Relaxed crystal structures

Cu2CrSnS4 (I-42m), relaxed in r2SCAN:
{"group": "I-42m", "cell": {"a": 5.488, "c": 10.701}, "sites": [["Cr", "2a", 0, 0, 0], ["Sn", "2b", 0, 0, 0.5], ["Cu", "4d", 0, 0.5, 0.25], ["S", "8i", 0.2452, 0.2452, 0.1345]]}

Na3CrS4 (I-43m), relaxed in r2SCAN:
{"group": "I-43m", "cell": {"a": 6.975}, "sites": [["Na", "6b", 0, 0.5, 0.5], ["Cr", "2a", 0, 0, 0], ["S", "8c", 0.1767, 0.1767, 0.1767]]}

Al2CrS4 (I222), relaxed in r2SCAN:
{"group": "I222", "cell": {"a": 4.733, "b": 5.488, "c": 11.61}, "sites": [["Al", "4i", 0, 0, 0.2485], ["Cr", "2b", 0.5, 0, 0], ["S", "8k", 0.2495, 0.2556, 0.8675]]}

MgAl2S4 (I-42m), no spin, relaxed in r2SCAN:
{"group": "I-42m", "cell": {"a": 5.178, "c": 11.419}, "sites": [["Mg", "2a", 0, 0, 0], ["Al", "4d", 0, 0.5, 0.25], ["S", "8i", 0.2386, 0.2386, 0.3675]]}

Al2CrSe4 (I4/m), relaxed in r2SCAN:
{"group": "I4/m", "cell": {"a": 7.455, "c": 6.345}, "sites": [["Cr", "2a", 0, 0, 0], ["Al", "4d", 0, 0.5, 0.25], ["Se", "8h", 0.311, 0.154, 0]]}

In2CrTe4 (I4/m), relaxed in r2SCAN:
{"group": "I4/m", "cell": {"a": 8.15, "c": 7.37}, "sites": [["Cr", "2a", 0, 0, 0], ["In", "4d", 0, 0.5, 0.25], ["Te", "8h", 0.2965, 0.1696, 0]]}

ScCrTe6 (R-3), relaxed in r2SCAN:
{"group": "R-3", "cell": {"a": 10.793, "c": 7.719}, "sites": [["Cr", "3a", 0, 0, 0], ["Sc", "3b", 0, 0, 0.5], ["Te", "18f", 0.2079, 0.0376, 0.221]]}

Al2CrSe4 (C2/m), relaxed in r2SCAN:
{"group": "C2/m", "cell": {"a": 6.746, "b": 3.809, "c": 13.187, "beta": 85.79}, "sites": [["Cr", "2a", 0, 0, 0], ["Se", "4i", 0.3377, 0, 0.1072], ["Al", "4i", 0.3621, 0, 0.2812], ["Se", "4i", 0.6824, 0, 0.3622]]}

Al2CrSe4 (P42/mnm), relaxed in r2SCAN:
{"group": "P4_2/mnm", "cell": {"a": 5.352, "c": 12.746}, "sites": [["Cr", "2a", 0, 0, 0], ["Al", "4d", 0, 0.5, 0.25], ["Se", "8j", 0.2518, 0.2518, 0.1348]]}
